Relaxed surfaces of OsPt9Co2Ni8 (I4/m)

Miller indices refer to the conventional cell with roughly a = 8.6 Å, c = 7.2 Å. A slab's termination, or an adsorbate's site, needn't be the most stable one. Unless it was free, the lattice is the bulk crystal's, which may come from another functional.

A (132) slab (8 Co, 32 Ni, 4 Os and 36 Pt atoms, net moment 66.3 μB), relaxed in r2SCAN:
80
Lattice="7.0309 0 0 -0.3296 17.2862 0 0 0 20.9129" pbc="T T F"
Pt 5.97 1.275 7.21
Pt 3.177 4.732 7.229
Ni 2.689 7.341 7.236
Pt 0.18 8.148 7.188
Ni 4.69 8.998 7.206
Pt 2.281 9.914 7.186
Pt 4.362 11.634 7.232
Pt 6.467 13.353 7.238
Pt 1.487 15.098 7.236
Pt 3.568 16.818 7.209
Ni 1.384 0.418 7.265
Co 3.489 2.169 7.286
Pt 1.036 2.983 7.254
Ni 5.641 3.953 7.262
Ni 0.588 5.589 7.258
Os 5.176 6.451 7.327
Co 6.805 10.782 7.272
Ni 1.905 12.553 7.263
Ni 3.938 14.235 7.273
Ni 6.02 15.992 7.266
Ni 6.659 6.82 9.336
Co 1.668 8.542 9.318
Ni 3.72 10.277 9.344
Ni 5.808 11.999 9.346
Ni 0.888 13.744 9.347
Ni 2.97 15.464 9.333
Co 5.03 17.204 9.328
Pt 2.864 0.787 9.449
Ni 0.387 1.641 9.398
Pt 4.949 2.511 9.43
Ni 2.463 3.343 9.384
Pt 0.009 4.222 9.426
Ni 4.559 5.104 9.38
Pt 2.087 5.932 9.423
Pt 4.144 7.659 9.371
Pt 6.207 9.4 9.394
Pt 1.291 11.156 9.366
Os 3.367 12.853 9.389
Pt 5.408 14.594 9.399
Pt 0.478 16.331 9.409
Pt 6.813 0.284 11.514
Os 1.824 2.025 11.524
Pt 3.899 3.722 11.547
Pt 6.015 5.478 11.519
Pt 1.046 7.219 11.542
Pt 3.104 8.946 11.489
Ni 0.632 9.774 11.533
Pt 5.182 10.656 11.487
Ni 2.728 11.534 11.529
Pt 0.242 12.367 11.482
Ni 4.803 13.236 11.515
Pt 2.326 14.091 11.464
Pt 4.383 15.833 11.504
Ni 4.302 1.134 11.566
Ni 6.414 2.879 11.567
Ni 1.471 4.601 11.569
Co 3.523 6.336 11.595
Ni 5.562 8.057 11.577
Co -0.169 14.96 11.584
Ni 1.891 16.7 11.58
Ni 1.253 0.643 13.64
Co 5.416 4.096 13.641
Os 0.015 8.426 13.585
Co 1.702 12.709 13.627
Ni 3.807 14.46 13.648
Ni 5.872 16.172 13.647
Pt 5.755 1.525 13.675
Ni 3.286 2.325 13.65
Pt 0.829 3.244 13.68
Pt 2.91 4.964 13.727
Ni 0.501 5.88 13.707
Pt 5.011 6.73 13.725
Ni 2.502 7.536 13.677
Ni 4.603 9.289 13.655
Pt 2.014 10.146 13.684
Ni 6.58 10.925 13.651
Pt 4.154 11.895 13.659
Pt 6.252 13.603 13.703
Pt 1.294 15.347 13.703
Pt 3.374 17.066 13.677

A (132) slab with N added as an adsorbate (8 Co, 1 N, 32 Ni, 4 Os and 36 Pt atoms, net moment 62.9 μB), relaxed in r2SCAN with the first 40 atoms held:
81
Lattice="7.0309 0 0 -0.3296 17.2862 0 0 0 20.9129" pbc="T T F"
Pt 0.18 8.148 5.938
Pt 2.281 9.914 5.936
Ni 1.384 0.418 6.015
Pt 5.97 1.275 5.96
Co 3.489 2.169 6.036
Pt 1.036 2.983 6.004
Ni 5.641 3.953 6.012
Pt 3.177 4.732 5.979
Ni 0.588 5.589 6.008
Ni 2.689 7.341 5.986
Ni 4.69 8.998 5.956
Co 6.805 10.782 6.022
Pt 4.362 11.634 5.982
Ni 1.905 12.553 6.013
Pt 6.467 13.353 5.988
Ni 3.938 14.235 6.023
Pt 1.487 15.098 5.986
Ni 6.02 15.992 6.016
Pt 3.568 16.818 5.959
Os 5.176 6.451 6.077
Ni 0.387 1.641 8.148
Ni 2.463 3.343 8.134
Ni 4.559 5.104 8.13
Ni 6.659 6.82 8.086
Pt 4.144 7.659 8.121
Co 1.668 8.542 8.068
Pt 6.207 9.4 8.144
Ni 3.72 10.277 8.094
Pt 1.291 11.156 8.116
Ni 5.808 11.999 8.096
Os 3.367 12.853 8.139
Ni 0.888 13.744 8.097
Pt 5.408 14.594 8.149
Ni 2.97 15.464 8.083
Co 5.03 17.204 8.078
Pt 2.864 0.787 8.199
Pt 4.949 2.511 8.18
Pt 0.009 4.222 8.176
Pt 2.087 5.932 8.173
Pt 0.478 16.331 8.159
Pt 1.03 7.233 10.24
Pt 0.245 12.371 10.235
Pt 2.33 14.1 10.207
Pt 6.815 0.287 10.262
Ni 4.302 1.135 10.314
Os 1.822 2.029 10.271
Ni 6.413 2.879 10.313
Pt 3.895 3.719 10.284
Ni 1.462 4.607 10.319
Pt 6.018 5.479 10.281
Co 3.498 6.327 10.344
Ni 5.565 8.03 10.307
Pt 3.108 8.933 10.267
Ni 0.673 9.784 10.26
Pt 5.22 10.623 10.272
Ni 2.758 11.545 10.259
Ni 4.811 13.233 10.254
Co -0.163 14.963 10.331
Pt 4.387 15.838 10.253
Ni 1.892 16.707 10.331
Os -0.043 8.505 12.345
Ni 1.247 0.643 12.391
Pt 5.753 1.525 12.424
Ni 3.284 2.319 12.4
Pt 0.823 3.235 12.425
Co 5.407 4.098 12.398
Pt 4.925 6.748 12.436
Pt 2.021 10.242 12.4
Ni 6.581 10.972 12.443
Pt 4.163 11.921 12.404
Co 1.712 12.754 12.37
Pt 6.252 13.63 12.446
Ni 3.805 14.469 12.394
Ni 5.88 16.189 12.398
Pt 3.373 17.071 12.426
Pt 2.93 4.919 12.464
Ni 0.455 5.812 12.489
Ni 2.526 7.58 12.505
Ni 4.589 9.322 12.452
Pt 1.298 15.359 12.455
N 0.905 7.352 13.342

A (132) slab with N added as an adsorbate (8 Co, 1 N, 32 Ni, 4 Os and 36 Pt atoms, net moment 63.3 μB), relaxed in r2SCAN with the first 40 atoms held:
81
Lattice="7.0309 0 0 -0.3296 17.2862 0 0 0 20.9129" pbc="T T F"
Pt 0.18 8.148 5.938
Pt 2.281 9.914 5.936
Ni 1.384 0.418 6.015
Pt 5.97 1.275 5.96
Co 3.489 2.169 6.036
Pt 1.036 2.983 6.004
Ni 5.641 3.953 6.012
Pt 3.177 4.732 5.979
Ni 0.588 5.589 6.008
Ni 2.689 7.341 5.986
Ni 4.69 8.998 5.956
Co 6.805 10.782 6.022
Pt 4.362 11.634 5.982
Ni 1.905 12.553 6.013
Pt 6.467 13.353 5.988
Ni 3.938 14.235 6.023
Pt 1.487 15.098 5.986
Ni 6.02 15.992 6.016
Pt 3.568 16.818 5.959
Os 5.176 6.451 6.077
Ni 0.387 1.641 8.148
Ni 2.463 3.343 8.134
Ni 4.559 5.104 8.13
Ni 6.659 6.82 8.086
Pt 4.144 7.659 8.121
Co 1.668 8.542 8.068
Pt 6.207 9.4 8.144
Ni 3.72 10.277 8.094
Pt 1.291 11.156 8.116
Ni 5.808 11.999 8.096
Os 3.367 12.853 8.139
Ni 0.888 13.744 8.097
Pt 5.408 14.594 8.149
Ni 2.97 15.464 8.083
Co 5.03 17.204 8.078
Pt 2.864 0.787 8.199
Pt 4.949 2.511 8.18
Pt 0.009 4.222 8.176
Pt 2.087 5.932 8.173
Pt 0.478 16.331 8.159
Pt 5.183 10.659 10.232
Pt 2.322 14.1 10.208
Pt 6.813 0.289 10.264
Ni 4.298 1.142 10.314
Os 1.824 2.028 10.275
Ni 6.408 2.88 10.312
Pt 3.894 3.725 10.293
Ni 1.464 4.6 10.316
Pt 6.018 5.485 10.26
Co 3.519 6.334 10.339
Pt 1.052 7.222 10.274
Ni 5.586 8.058 10.32
Pt 3.127 8.94 10.256
Ni 0.631 9.767 10.277
Ni 2.733 11.544 10.263
Pt 0.239 12.356 10.254
Ni 4.805 13.247 10.258
Co -0.169 14.967 10.327
Pt 4.378 15.846 10.252
Ni 1.889 16.708 10.327
Ni 1.238 0.659 12.393
Pt 5.745 1.541 12.422
Ni 3.275 2.348 12.402
Pt 0.814 3.253 12.423
Co 5.398 4.101 12.389
Ni 0.475 5.903 12.443
Pt 4.974 6.693 12.437
Ni 2.451 7.549 12.435
Os 0.03 8.432 12.416
Pt 2.068 10.179 12.399
Pt 4.113 11.984 12.39
Co 1.686 12.738 12.379
Pt 6.239 13.645 12.441
Ni 3.793 14.505 12.402
Ni 5.866 16.201 12.397
Pt 3.362 17.09 12.425
Pt 2.879 4.97 12.471
Ni 4.495 9.319 12.497
Ni 6.593 11.055 12.493
Pt 1.285 15.373 12.451
N 6.052 9.56 13.381

A (132) slab with N added as an adsorbate (8 Co, 1 N, 32 Ni, 4 Os and 36 Pt atoms, net moment 63.9 μB), relaxed in r2SCAN with the first 40 atoms held:
81
Lattice="7.0309 0 0 -0.3296 17.2862 0 0 0 20.9129" pbc="T T F"
Pt 0.18 8.148 5.938
Pt 2.281 9.914 5.936
Ni 1.384 0.418 6.015
Pt 5.97 1.275 5.96
Co 3.489 2.169 6.036
Pt 1.036 2.983 6.004
Ni 5.641 3.953 6.012
Pt 3.177 4.732 5.979
Ni 0.588 5.589 6.008
Ni 2.689 7.341 5.986
Ni 4.69 8.998 5.956
Co 6.805 10.782 6.022
Pt 4.362 11.634 5.982
Ni 1.905 12.553 6.013
Pt 6.467 13.353 5.988
Ni 3.938 14.235 6.023
Pt 1.487 15.098 5.986
Ni 6.02 15.992 6.016
Pt 3.568 16.818 5.959
Os 5.176 6.451 6.077
Ni 0.387 1.641 8.148
Ni 2.463 3.343 8.134
Ni 4.559 5.104 8.13
Ni 6.659 6.82 8.086
Pt 4.144 7.659 8.121
Co 1.668 8.542 8.068
Pt 6.207 9.4 8.144
Ni 3.72 10.277 8.094
Pt 1.291 11.156 8.116
Ni 5.808 11.999 8.096
Os 3.367 12.853 8.139
Ni 0.888 13.744 8.097
Pt 5.408 14.594 8.149
Ni 2.97 15.464 8.083
Co 5.03 17.204 8.078
Pt 2.864 0.787 8.199
Pt 4.949 2.511 8.18
Pt 0.009 4.222 8.176
Pt 2.087 5.932 8.173
Pt 0.478 16.331 8.159
Pt 5.187 10.643 10.247
Pt 0.243 12.382 10.219
Pt 2.332 14.097 10.209
Pt 6.815 0.284 10.261
Ni 4.303 1.131 10.313
Os 1.825 2.021 10.269
Ni 6.417 2.878 10.314
Pt 3.9 3.711 10.285
Ni 1.467 4.595 10.309
Pt 5.994 5.486 10.276
Co 3.521 6.334 10.34
Pt 1.017 7.216 10.294
Ni 5.569 8.05 10.297
Pt 3.116 8.931 10.261
Ni 0.624 9.788 10.278
Ni 2.738 11.533 10.274
Ni 4.806 13.24 10.259
Co -0.164 14.97 10.328
Pt 4.384 15.838 10.251
Ni 1.894 16.702 10.33
Ni 1.253 0.637 12.387
Pt 5.758 1.518 12.422
Ni 3.292 2.317 12.396
Pt 0.839 3.229 12.422
Co 5.418 4.071 12.388
Ni 0.517 5.812 12.424
Ni 2.466 7.511 12.442
Os 0.111 8.487 12.389
Ni 6.657 11.04 12.378
Pt 4.164 11.935 12.403
Co 1.712 12.725 12.361
Pt 6.259 13.632 12.445
Ni 3.81 14.474 12.398
Ni 5.882 16.186 12.395
Pt 3.375 17.067 12.429
Pt 2.92 4.944 12.462
Pt 4.988 6.661 12.528
Ni 4.562 9.343 12.486
Pt 2.066 10.171 12.452
Pt 1.302 15.35 12.455
N 5.701 8.322 13.451

A (132) slab with O added as an adsorbate (8 Co, 32 Ni, 1 O, 4 Os and 36 Pt atoms, net moment 63.7 μB), relaxed in r2SCAN with the first 40 atoms held:
81
Lattice="7.0309 0 0 -0.3296 17.2862 0 0 0 20.9129" pbc="T T F"
Pt 0.18 8.148 5.938
Pt 2.281 9.914 5.936
Ni 1.384 0.418 6.015
Pt 5.97 1.275 5.96
Co 3.489 2.169 6.036
Pt 1.036 2.983 6.004
Ni 5.641 3.953 6.012
Pt 3.177 4.732 5.979
Ni 0.588 5.589 6.008
Ni 2.689 7.341 5.986
Ni 4.69 8.998 5.956
Co 6.805 10.782 6.022
Pt 4.362 11.634 5.982
Ni 1.905 12.553 6.013
Pt 6.467 13.353 5.988
Ni 3.938 14.235 6.023
Pt 1.487 15.098 5.986
Ni 6.02 15.992 6.016
Pt 3.568 16.818 5.959
Os 5.176 6.451 6.077
Ni 0.387 1.641 8.148
Ni 2.463 3.343 8.134
Ni 4.559 5.104 8.13
Ni 6.659 6.82 8.086
Pt 4.144 7.659 8.121
Co 1.668 8.542 8.068
Pt 6.207 9.4 8.144
Ni 3.72 10.277 8.094
Pt 1.291 11.156 8.116
Ni 5.808 11.999 8.096
Os 3.367 12.853 8.139
Ni 0.888 13.744 8.097
Pt 5.408 14.594 8.149
Ni 2.97 15.464 8.083
Co 5.03 17.204 8.078
Pt 2.864 0.787 8.199
Pt 4.949 2.511 8.18
Pt 0.009 4.222 8.176
Pt 2.087 5.932 8.173
Pt 0.478 16.331 8.159
Pt 5.187 10.652 10.242
Pt 2.322 14.1 10.209
Pt 6.811 0.288 10.264
Ni 4.297 1.141 10.314
Os 1.82 2.033 10.273
Ni 6.406 2.881 10.314
Pt 3.893 3.726 10.292
Ni 1.463 4.604 10.314
Pt 6.014 5.484 10.257
Co 3.51 6.334 10.337
Pt 1.046 7.231 10.279
Ni 5.582 8.058 10.329
Pt 3.125 8.941 10.25
Ni 0.63 9.769 10.289
Ni 2.736 11.546 10.265
Pt 0.239 12.357 10.25
Ni 4.805 13.244 10.257
Co -0.167 14.968 10.325
Pt 4.38 15.844 10.252
Ni 1.888 16.708 10.328
Ni 1.24 0.656 12.392
Pt 5.746 1.537 12.423
Ni 3.274 2.345 12.401
Pt 0.811 3.255 12.423
Co 5.396 4.095 12.391
Ni 0.471 5.915 12.429
Pt 4.97 6.682 12.437
Ni 2.443 7.548 12.418
Os 0.031 8.411 12.397
Pt 2.074 10.171 12.402
Pt 4.121 11.97 12.389
Co 1.689 12.727 12.378
Pt 6.239 13.644 12.438
Ni 3.795 14.496 12.402
Ni 5.867 16.196 12.397
Pt 3.363 17.088 12.425
Pt 2.88 4.968 12.472
Ni 4.519 9.286 12.461
Ni 6.629 11.048 12.459
Pt 1.288 15.367 12.451
O 6.072 9.568 13.493

A (132) slab with O added as an adsorbate (8 Co, 32 Ni, 1 O, 4 Os and 36 Pt atoms, net moment 64 μB), relaxed in r2SCAN with the first 40 atoms held:
81
Lattice="7.0309 0 0 -0.3296 17.2862 0 0 0 20.9129" pbc="T T F"
Pt 0.18 8.148 5.938
Pt 2.281 9.914 5.936
Ni 1.384 0.418 6.015
Pt 5.97 1.275 5.96
Co 3.489 2.169 6.036
Pt 1.036 2.983 6.004
Ni 5.641 3.953 6.012
Pt 3.177 4.732 5.979
Ni 0.588 5.589 6.008
Ni 2.689 7.341 5.986
Ni 4.69 8.998 5.956
Co 6.805 10.782 6.022
Pt 4.362 11.634 5.982
Ni 1.905 12.553 6.013
Pt 6.467 13.353 5.988
Ni 3.938 14.235 6.023
Pt 1.487 15.098 5.986
Ni 6.02 15.992 6.016
Pt 3.568 16.818 5.959
Os 5.176 6.451 6.077
Ni 0.387 1.641 8.148
Ni 2.463 3.343 8.134
Ni 4.559 5.104 8.13
Ni 6.659 6.82 8.086
Pt 4.144 7.659 8.121
Co 1.668 8.542 8.068
Pt 6.207 9.4 8.144
Ni 3.72 10.277 8.094
Pt 1.291 11.156 8.116
Ni 5.808 11.999 8.096
Os 3.367 12.853 8.139
Ni 0.888 13.744 8.097
Pt 5.408 14.594 8.149
Ni 2.97 15.464 8.083
Co 5.03 17.204 8.078
Pt 2.864 0.787 8.199
Pt 4.949 2.511 8.18
Pt 0.009 4.222 8.176
Pt 2.087 5.932 8.173
Pt 0.478 16.331 8.159
Pt 5.203 10.643 10.248
Pt 0.247 12.37 10.233
Pt 2.33 14.1 10.208
Pt 6.814 0.287 10.262
Ni 4.301 1.135 10.315
Os 1.824 2.027 10.271
Ni 6.412 2.879 10.311
Pt 3.895 3.721 10.283
Ni 1.462 4.606 10.32
Pt 6.017 5.48 10.275
Co 3.5 6.325 10.335
Pt 1.037 7.231 10.267
Ni 5.577 8.054 10.322
Pt 3.107 8.935 10.257
Ni 0.648 9.773 10.278
Ni 2.753 11.548 10.257
Ni 4.81 13.239 10.257
Co -0.165 14.962 10.331
Pt 4.386 15.837 10.254
Ni 1.891 16.707 10.33
Ni 1.246 0.639 12.392
Pt 5.751 1.525 12.424
Ni 3.284 2.316 12.399
Pt 0.824 3.228 12.423
Co 5.41 4.101 12.397
Pt 4.929 6.744 12.425
Os -0.043 8.501 12.363
Ni 4.618 9.321 12.415
Pt 2.023 10.23 12.388
Ni 6.578 10.944 12.413
Pt 4.16 11.918 12.405
Co 1.715 12.751 12.376
Pt 6.256 13.618 12.446
Ni 3.809 14.469 12.397
Ni 5.877 16.183 12.398
Pt 3.373 17.068 12.427
Pt 2.92 4.926 12.461
Ni 0.428 5.791 12.481
Ni 2.542 7.581 12.508
Pt 1.295 15.356 12.455
O 0.904 7.336 13.476
